Relaxed structures from a DFT study of phenol adsorbed on bare cubic TaN(100), distorted

They can include metastable forms and reference structures, such as a clean host or a free molecule. Learned potentials proposed many of the starting structures, and made any amorphous part.

A slab (C6H6N48OTa48), relaxed in r2SCAN+rVV10 with the first 32 atoms held:
109
Lattice="12.4087 0 0 0 12.4087 0 0 0 26" pbc="T T F"
N 0 0 5
N 3.102 0 5
N 6.204 0 5
N 9.306 0 5
Ta 1.551 1.551 5
Ta 4.653 1.551 5
Ta 7.755 1.551 5
Ta 10.858 1.551 5
N 0 3.102 5
N 3.102 3.102 5
N 6.204 3.102 5
N 9.306 3.102 5
Ta 1.551 4.653 5
Ta 4.653 4.653 5
Ta 7.755 4.653 5
Ta 10.858 4.653 5
N 0 6.204 5
N 3.102 6.204 5
N 6.204 6.204 5
N 9.306 6.204 5
Ta 1.551 7.755 5
Ta 4.653 7.755 5
Ta 7.755 7.755 5
Ta 10.858 7.755 5
N 0 9.306 5
N 3.102 9.306 5
N 6.204 9.306 5
N 9.306 9.306 5
Ta 1.551 10.858 5
Ta 4.653 10.858 5
Ta 7.755 10.858 5
Ta 10.858 10.858 5
Ta 2.911 0.017 7.138
Ta 9.159 0.013 7.137
N 4.639 1.371 7.116
N 10.871 1.388 7.116
N 7.757 1.716 7.101
N 1.567 1.755 7.118
Ta 3.31 3.106 7.136
Ta 9.479 3.105 7.072
N 1.564 4.455 7.112
N 7.762 4.502 7.093
N 4.641 4.84 7.113
N 10.869 4.825 7.124
Ta 2.914 6.189 7.138
Ta 9.159 6.207 7.133
N 4.629 7.564 7.114
N 10.865 7.589 7.144
N 1.612 7.935 7.11
N 7.769 7.933 7.141
Ta 3.324 9.311 7.137
Ta 9.47 9.307 7.113
N 1.607 10.681 7.11
N 7.776 10.688 7.138
N 10.861 11.028 7.144
N 4.631 11.058 7.114
Ta 0.137 0.014 7.241
Ta 6.088 3.108 7.228
Ta 0.138 6.195 7.242
Ta 6.071 9.31 7.201
Ta 12.331 9.306 7.229
Ta 6.321 0.011 7.265
Ta 12.268 3.104 7.302
Ta 6.321 6.199 7.27
Ta 1.488 1.481 9.21
Ta 4.775 1.522 9.221
N 9.244 3.106 9.172
Ta 1.493 4.72 9.208
Ta 4.759 4.694 9.217
Ta 4.759 7.728 9.219
Ta 7.657 7.673 9.231
Ta 1.449 7.81 9.224
Ta 10.986 7.857 9.245
Ta 10.987 10.746 9.244
Ta 1.45 10.793 9.223
Ta 4.763 10.899 9.219
Ta 7.658 10.943 9.231
Ta 7.721 1.472 9.309
N 3.164 3.103 9.346
Ta 10.905 4.514 9.34
Ta 7.701 4.732 9.319
N 9.326 6.254 9.325
N 9.332 12.361 9.335
Ta 10.905 1.662 9.361
N 3.082 6.225 9.402
N 3.142 9.309 9.373
N 9.319 9.305 9.352
N 3.087 12.393 9.395
N 6.215 3.106 9.511
N 0.185 3.095 9.612
N 12.367 6.2 9.596
N 6.242 9.311 9.587
N 12.37 12.401 9.591
N 6.164 6.221 9.785
N 6.178 12.401 9.786
N 0.048 9.302 9.878
C 10.11 1.927 11.516
C 8.588 1.839 11.608
C 8.39 4.344 11.551
C 9.902 4.416 11.604
C 10.646 3.252 11.733
C 7.889 3.026 11.866
H 11.685 3.334 12.04
H 10.333 5.343 11.973
H 8.18 0.966 12.115
H 10.616 1.157 12.101
H 7.918 5.113 12.169
H 6.2 3.751 12.329
O 6.658 2.902 12.398

A slab (C6H6N48OTa48), relaxed in r2SCAN+rVV10 with the first 32 atoms held:
109
Lattice="12.4087 0 0 0 12.4087 0 0 0 26" pbc="T T F"
N 0 0 5
N 3.102 0 5
N 6.204 0 5
N 9.306 0 5
Ta 1.551 1.551 5
Ta 4.653 1.551 5
Ta 7.755 1.551 5
Ta 10.858 1.551 5
N 0 3.102 5
N 3.102 3.102 5
N 6.204 3.102 5
N 9.306 3.102 5
Ta 1.551 4.653 5
Ta 4.653 4.653 5
Ta 7.755 4.653 5
Ta 10.858 4.653 5
N 0 6.204 5
N 3.102 6.204 5
N 6.204 6.204 5
N 9.306 6.204 5
Ta 1.551 7.755 5
Ta 4.653 7.755 5
Ta 7.755 7.755 5
Ta 10.858 7.755 5
N 0 9.306 5
N 3.102 9.306 5
N 6.204 9.306 5
N 9.306 9.306 5
Ta 1.551 10.858 5
Ta 4.653 10.858 5
Ta 7.755 10.858 5
Ta 10.858 10.858 5
N 4.621 1.354 7.112
N 10.865 1.379 7.144
N 1.612 1.728 7.108
N 7.775 1.717 7.144
Ta 3.329 3.101 7.141
Ta 9.468 3.097 7.114
N 1.615 4.473 7.109
N 7.772 4.473 7.139
N 4.634 4.845 7.112
N 10.863 4.817 7.146
Ta 2.915 6.22 7.139
Ta 9.162 6.203 7.132
N 4.644 7.562 7.115
N 10.869 7.582 7.125
N 7.764 7.907 7.096
N 1.563 7.951 7.112
Ta 3.311 9.296 7.14
Ta 9.478 9.305 7.073
N 1.567 10.649 7.116
N 7.758 10.696 7.102
N 4.631 11.026 7.113
N 10.873 11.02 7.117
Ta 2.909 12.388 7.141
Ta 9.163 12.398 7.135
Ta 6.071 3.096 7.197
Ta 12.334 3.102 7.227
Ta 0.141 6.211 7.239
Ta 6.087 9.298 7.22
Ta 0.14 12.393 7.239
Ta 6.326 6.208 7.27
Ta 12.267 9.302 7.304
Ta 6.309 12.396 7.253
Ta 4.774 1.482 9.227
Ta 7.645 1.454 9.241
Ta 1.449 1.618 9.223
Ta 10.988 1.661 9.245
Ta 10.988 4.544 9.246
Ta 1.445 4.592 9.223
Ta 4.756 4.688 9.216
Ta 7.658 4.741 9.229
Ta 1.49 7.688 9.208
Ta 4.764 7.72 9.215
N 9.24 9.305 9.171
Ta 1.492 10.92 9.209
Ta 4.79 10.928 9.227
N 9.329 0.046 9.336
N 9.319 3.101 9.349
N 9.324 6.154 9.323
Ta 7.698 7.678 9.32
Ta 10.902 7.895 9.34
N 3.167 9.306 9.337
Ta 7.713 10.947 9.312
N 3.086 0.015 9.402
N 3.142 3.098 9.366
N 3.079 6.185 9.401
Ta 10.904 10.744 9.362
N 6.214 9.315 9.496
N 12.372 0.003 9.587
N 6.238 3.098 9.57
N 12.364 6.206 9.59
N 0.184 9.312 9.614
N 6.166 6.187 9.778
N 6.185 0.008 9.884
N 0.047 3.101 9.89
C 10.098 10.47 11.51
C 8.392 8.047 11.562
C 9.9 7.981 11.61
C 8.569 10.551 11.594
C 10.64 9.147 11.733
C 7.881 9.351 11.871
H 10.337 7.053 11.97
H 11.68 9.073 12.039
H 7.891 7.267 12.138
H 10.594 11.24 12.105
H 8.185 11.417 12.138
O 6.643 9.37 12.398
H 6.343 10.288 12.462

A slab (C6H6N48OTa48), relaxed in r2SCAN+rVV10 with the first 32 atoms held:
109
Lattice="12.4087 0 0 0 12.4087 0 0 0 26" pbc="T T F"
N 0 0 5
N 3.102 0 5
N 6.204 0 5
N 9.306 0 5
Ta 1.551 1.551 5
Ta 4.653 1.551 5
Ta 7.755 1.551 5
Ta 10.858 1.551 5
N 0 3.102 5
N 3.102 3.102 5
N 6.204 3.102 5
N 9.306 3.102 5
Ta 1.551 4.653 5
Ta 4.653 4.653 5
Ta 7.755 4.653 5
Ta 10.858 4.653 5
N 0 6.204 5
N 3.102 6.204 5
N 6.204 6.204 5
N 9.306 6.204 5
Ta 1.551 7.755 5
Ta 4.653 7.755 5
Ta 7.755 7.755 5
Ta 10.858 7.755 5
N 0 9.306 5
N 3.102 9.306 5
N 6.204 9.306 5
N 9.306 9.306 5
Ta 1.551 10.858 5
Ta 4.653 10.858 5
Ta 7.755 10.858 5
Ta 10.858 10.858 5
Ta 9.142 0.005 7.08
N 4.645 1.344 7.115
N 10.867 1.379 7.114
N 1.583 1.71 7.119
N 7.734 1.713 7.093
Ta 3.297 3.082 7.143
Ta 9.448 3.071 7.146
N 1.592 4.458 7.106
N 7.759 4.479 7.143
N 4.593 4.838 7.109
N 10.825 4.812 7.143
Ta 2.873 6.205 7.141
Ta 9.142 6.206 7.116
N 4.59 7.576 7.114
N 10.838 7.579 7.141
N 1.568 7.945 7.112
Ta 3.287 9.324 7.137
Ta 9.453 9.316 7.138
N 1.561 10.66 7.114
N 7.742 10.696 7.099
N 10.852 11.014 7.098
N 4.657 11.052 7.112
Ta 2.905 12.389 7.141
Ta 6.064 3.09 7.235
Ta 12.312 3.092 7.242
Ta 0.126 6.193 7.198
Ta 6.283 6.21 7.228
N 7.756 7.929 7.155
Ta 6.069 9.313 7.242
Ta 0.132 12.392 7.203
Ta 6.354 0.004 7.311
Ta 12.286 9.311 7.274
Ta 4.715 1.595 9.209
Ta 1.415 1.662 9.23
Ta 1.425 4.581 9.225
Ta 4.749 4.698 9.22
Ta 7.626 4.761 9.24
Ta 4.751 7.718 9.226
Ta 1.443 7.787 9.215
Ta 10.943 7.863 9.238
Ta 1.461 10.797 9.211
Ta 4.715 10.804 9.209
N 9.362 12.404 9.181
N 3.055 0.003 9.329
Ta 10.927 1.628 9.289
Ta 10.973 4.54 9.251
N 9.288 6.208 9.344
Ta 7.624 7.651 9.252
N 9.289 9.293 9.339
Ta 10.937 10.804 9.324
Ta 7.681 10.968 9.322
Ta 7.685 1.448 9.371
N 3.121 3.12 9.411
N 9.291 3.132 9.356
N 3.061 6.199 9.357
N 3.128 9.282 9.415
N 0.038 0.011 9.471
N 6.049 0 9.625
N 6.242 3.105 9.6
N 12.361 6.203 9.556
N 6.245 9.304 9.622
N 0.042 9.291 9.787
N 0.01 3.119 9.932
N 6.147 6.205 9.854
C 8.182 0.803 11.517
C 10.534 11.392 11.594
C 8.05 11.685 11.621
C 10.645 0.469 11.75
C 9.542 1.275 11.787
C 9.201 10.922 11.862
H 11.607 0.87 12.055
H 9.671 2.319 12.057
H 11.287 10.831 12.149
H 7.15 11.325 12.121
H 7.458 1.311 12.163
O 9.125 9.661 12.326
H 8.195 9.402 12.389

A slab (C6H6N48OTa48), relaxed in r2SCAN+rVV10 with the first 32 atoms held:
109
Lattice="12.4087 0 0 0 12.4087 0 0 0 26" pbc="T T F"
N 0 0 5
N 3.102 0 5
N 6.204 0 5
N 9.306 0 5
Ta 1.551 1.551 5
Ta 4.653 1.551 5
Ta 7.755 1.551 5
Ta 10.858 1.551 5
N 0 3.102 5
N 3.102 3.102 5
N 6.204 3.102 5
N 9.306 3.102 5
Ta 1.551 4.653 5
Ta 4.653 4.653 5
Ta 7.755 4.653 5
Ta 10.858 4.653 5
N 0 6.204 5
N 3.102 6.204 5
N 6.204 6.204 5
N 9.306 6.204 5
Ta 1.551 7.755 5
Ta 4.653 7.755 5
Ta 7.755 7.755 5
Ta 10.858 7.755 5
N 0 9.306 5
N 3.102 9.306 5
N 6.204 9.306 5
N 9.306 9.306 5
Ta 1.551 10.858 5
Ta 4.653 10.858 5
Ta 7.755 10.858 5
Ta 10.858 10.858 5
N 4.608 1.364 7.108
N 10.838 1.38 7.141
N 1.606 1.745 7.103
N 7.78 1.703 7.145
Ta 9.449 3.109 7.111
N 1.589 4.46 7.102
N 4.618 4.839 7.075
N 10.858 4.825 7.143
Ta 9.165 6.19 7.114
N 4.595 7.566 7.093
N 10.834 7.604 7.141
N 1.604 7.943 7.109
N 7.784 7.926 7.14
Ta 9.443 9.342 7.112
N 1.597 10.676 7.103
N 7.738 10.682 7.144
N 4.614 11.045 7.104
N 10.88 11.035 7.145
Ta 9.176 12.377 7.119
Ta 0.157 0.009 7.193
Ta 2.888 0.003 7.162
Ta 3.323 3.103 7.171
Ta 6.057 3.098 7.204
Ta 12.327 3.105 7.233
N 7.757 4.478 7.15
Ta 0.151 6.209 7.211
Ta 2.879 6.199 7.153
Ta 6.284 6.197 7.226
Ta 3.32 9.313 7.164
Ta 6.052 9.298 7.194
Ta 12.329 9.311 7.236
Ta 6.291 12.403 7.238
Ta 7.637 1.424 9.243
Ta 4.784 1.456 9.226
Ta 1.427 1.641 9.225
Ta 10.987 1.667 9.241
Ta 10.978 4.527 9.245
Ta 4.762 4.707 9.246
Ta 7.624 7.633 9.24
Ta 4.79 7.651 9.223
Ta 1.417 7.851 9.24
Ta 10.979 7.894 9.245
Ta 1.429 10.778 9.228
Ta 10.982 10.755 9.246
Ta 4.775 10.926 9.225
Ta 7.639 10.961 9.242
N 3.138 3.088 9.345
N 9.318 3.098 9.343
Ta 1.433 4.607 9.255
Ta 7.62 4.778 9.254
N 3.069 6.214 9.293
N 9.29 6.203 9.343
N 3.139 9.302 9.354
N 9.311 9.316 9.351
N 3.071 12.407 9.36
N 9.308 12.405 9.357
N 12.384 0.006 9.546
N 6.257 3.083 9.535
N 12.339 6.221 9.504
N 6.235 9.301 9.547
N 0.013 3.095 9.933
N 0.009 9.328 9.95
N 6.188 12.395 9.919
N 6.226 6.223 10.028
O 4.634 4.811 11.608
H 5.4 5.447 11.555
H 2.332 3.688 11.919
C 2.301 4.766 12.026
C 3.498 5.488 12.002
H 0.182 4.888 12.324
C 1.11 5.446 12.275
C 3.528 6.85 12.262
H 4.474 7.383 12.29
C 1.113 6.833 12.449
C 2.318 7.524 12.456
H 0.183 7.365 12.605
H 2.329 8.595 12.625

A slab (C6H6N48OTa48), relaxed in rev-vdW-DF2 with the first 32 atoms held:
109
Lattice="12.4534 0 0 0 12.4534 0 0 0 26.0936" pbc="T T F"
N 0 0 5.018
N 3.113 0 5.018
N 6.226 0 5.018
N 9.339 0 5.018
Ta 1.557 1.557 5.018
Ta 4.67 1.557 5.018
Ta 7.783 1.557 5.018
Ta 10.897 1.557 5.018
N 0 3.113 5.018
N 3.113 3.113 5.018
N 6.226 3.113 5.018
N 9.339 3.113 5.018
Ta 1.557 4.67 5.018
Ta 4.67 4.67 5.018
Ta 7.783 4.67 5.018
Ta 10.897 4.67 5.018
N 0 6.226 5.018
N 3.113 6.226 5.018
N 6.226 6.226 5.018
N 9.339 6.226 5.018
Ta 1.557 7.783 5.018
Ta 4.67 7.783 5.018
Ta 7.783 7.783 5.018
Ta 10.897 7.783 5.018
N 0 9.339 5.018
N 3.113 9.339 5.018
N 6.226 9.339 5.018
N 9.339 9.339 5.018
Ta 1.557 10.897 5.018
Ta 4.67 10.897 5.018
Ta 7.783 10.897 5.018
Ta 10.897 10.897 5.018
N 10.911 1.393 7.123
N 7.781 1.723 7.119
Ta 9.511 3.113 7.118
N 7.782 4.509 7.111
N 10.905 4.84 7.136
Ta 2.957 0.005 7.165
Ta 9.188 0.019 7.185
N 4.671 1.383 7.153
N 1.566 1.736 7.16
Ta 3.283 3.114 7.171
N 1.566 4.492 7.157
N 4.671 4.844 7.151
Ta 2.958 6.22 7.166
Ta 9.183 6.216 7.18
N 4.658 7.608 7.16
N 10.895 7.61 7.166
N 1.585 7.953 7.159
N 7.808 7.956 7.164
Ta 3.287 9.342 7.159
Ta 6.116 9.342 7.245
Ta 9.509 9.34 7.158
N 1.581 10.727 7.159
N 7.813 10.729 7.163
N 4.661 11.076 7.16
N 10.894 11.071 7.165
Ta 0.118 0.015 7.281
Ta 6.36 0.006 7.278
Ta 6.124 3.116 7.278
Ta 12.315 3.114 7.298
Ta 0.119 6.215 7.28
Ta 6.357 6.222 7.28
Ta 12.351 9.34 7.255
N 9.299 3.118 9.232
Ta 1.496 1.49 9.267
Ta 7.764 1.521 9.346
Ta 4.746 1.577 9.266
Ta 1.501 4.73 9.266
Ta 4.735 4.663 9.267
Ta 1.482 7.767 9.271
Ta 4.761 7.816 9.269
Ta 7.703 7.765 9.267
Ta 10.991 7.842 9.273
Ta 10.993 10.828 9.273
Ta 1.485 10.904 9.269
Ta 4.762 10.875 9.269
Ta 7.704 10.921 9.268
Ta 10.921 1.616 9.379
N 3.142 3.113 9.425
Ta 10.927 4.583 9.362
Ta 7.75 4.712 9.35
N 3.108 6.243 9.447
N 9.352 6.279 9.385
N 3.138 9.342 9.43
N 9.352 9.339 9.423
N 3.111 12.44 9.443
N 9.355 12.4 9.395
N 0.121 3.106 9.605
N 6.231 3.118 9.578
N 6.192 6.24 9.694
N 12.412 6.221 9.662
N 0.057 9.336 9.723
N 6.258 9.345 9.702
N 12.416 12.447 9.659
N 6.199 12.451 9.691
C 8.607 1.844 11.639
C 10.135 1.925 11.565
C 8.433 4.359 11.596
C 9.953 4.419 11.65
C 10.684 3.241 11.792
C 7.916 3.045 11.913
H 10.39 5.342 12.045
H 10.64 1.133 12.136
H 11.732 3.311 12.097
H 8.196 0.968 12.156
H 7.963 5.147 12.204
H 6.209 3.773 12.377
O 6.686 2.922 12.461

A slab (C6H6N48OTa48), relaxed in vdW-DF2 with the first 32 atoms held:
109
Lattice="12.7711 0 0 0 12.7711 0 0 0 26.7592" pbc="T T F"
N 0 0 5.146
N 3.193 0 5.146
N 6.385 0 5.146
N 9.578 0 5.146
Ta 1.596 1.596 5.146
Ta 4.789 1.596 5.146
Ta 7.981 1.596 5.146
Ta 11.175 1.596 5.146
N 0 3.193 5.146
N 3.193 3.193 5.146
N 6.385 3.193 5.146
N 9.578 3.193 5.146
Ta 1.596 4.789 5.146
Ta 4.789 4.789 5.146
Ta 7.981 4.789 5.146
Ta 11.175 4.789 5.146
N 0 6.385 5.146
N 3.193 6.385 5.146
N 6.385 6.385 5.146
N 9.578 6.385 5.146
Ta 1.596 7.981 5.146
Ta 4.789 7.981 5.146
Ta 7.981 7.981 5.146
Ta 11.175 7.981 5.146
N 0 9.578 5.146
N 3.193 9.578 5.146
N 6.385 9.578 5.146
N 9.578 9.578 5.146
Ta 1.596 11.175 5.146
Ta 4.789 11.175 5.146
Ta 7.981 11.175 5.146
Ta 11.175 11.175 5.146
N 11.333 1.481 7.235
N 7.834 1.708 7.313
N 1.6 1.782 7.348
Ta 9.637 3.009 7.337
N 1.594 4.567 7.334
N 8.006 4.736 7.281
N 11.135 4.853 7.334
Ta 9.513 6.522 7.341
N 4.726 7.813 7.337
N 1.644 8.138 7.332
Ta 9.629 9.444 7.336
N 1.659 10.971 7.316
N 4.716 11.384 7.325
Ta 2.947 0.004 7.376
Ta 9.544 0.178 7.382
N 4.738 1.453 7.354
Ta 3.401 3.213 7.375
Ta 6.195 3.247 7.391
N 4.711 4.987 7.351
Ta 0.166 6.345 7.447
Ta 2.943 6.352 7.365
N 11.265 7.837 7.405
N 7.877 8.116 7.392
Ta 3.432 9.597 7.366
Ta 6.199 9.614 7.409
N 8.031 11.109 7.359
N 11.13 11.268 7.355
Ta 0.188 12.746 7.42
Ta 6.412 0.011 7.535
Ta 6.414 6.382 7.545
Ta 12.727 9.562 7.518
Ta 12.674 3.183 7.612
N 3.181 3.186 9.546
N 9.452 3.263 9.462
Ta 1.472 4.762 9.547
Ta 11.323 11.031 9.548
Ta 7.858 11.344 9.549
N 3.179 0.003 9.609
Ta 4.96 1.47 9.572
Ta 7.901 1.499 9.628
Ta 1.449 1.617 9.55
Ta 11.221 4.651 9.607
Ta 4.947 4.958 9.589
N 3.163 6.389 9.618
N 9.552 6.418 9.585
Ta 7.816 7.819 9.591
Ta 4.909 7.901 9.563
Ta 1.446 8.083 9.562
Ta 11.318 8.135 9.591
N 3.193 9.576 9.589
N 9.617 9.582 9.593
Ta 1.45 11.046 9.552
Ta 4.942 11.294 9.562
N 9.594 12.736 9.635
Ta 11.141 1.717 9.718
N 6.343 3.2 9.726
Ta 7.868 4.886 9.658
N 12.716 0.002 9.807
N 12.709 6.374 9.846
N 6.425 9.599 9.783
N 0.093 3.183 10.064
N 6.314 6.442 10.334
N 0.025 9.58 10.308
N 6.361 12.753 10.307
C 10.376 2.107 11.907
C 8.852 1.936 12.046
C 8.488 4.434 11.964
C 9.982 4.582 12.133
C 10.817 3.493 12.193
C 8.058 3.063 12.267
H 10.352 5.558 12.428
H 8.496 1.014 12.497
H 10.904 1.381 12.534
H 11.847 3.639 12.498
H 7.941 5.175 12.553
H 6.281 3.68 12.712
O 6.798 2.856 12.78
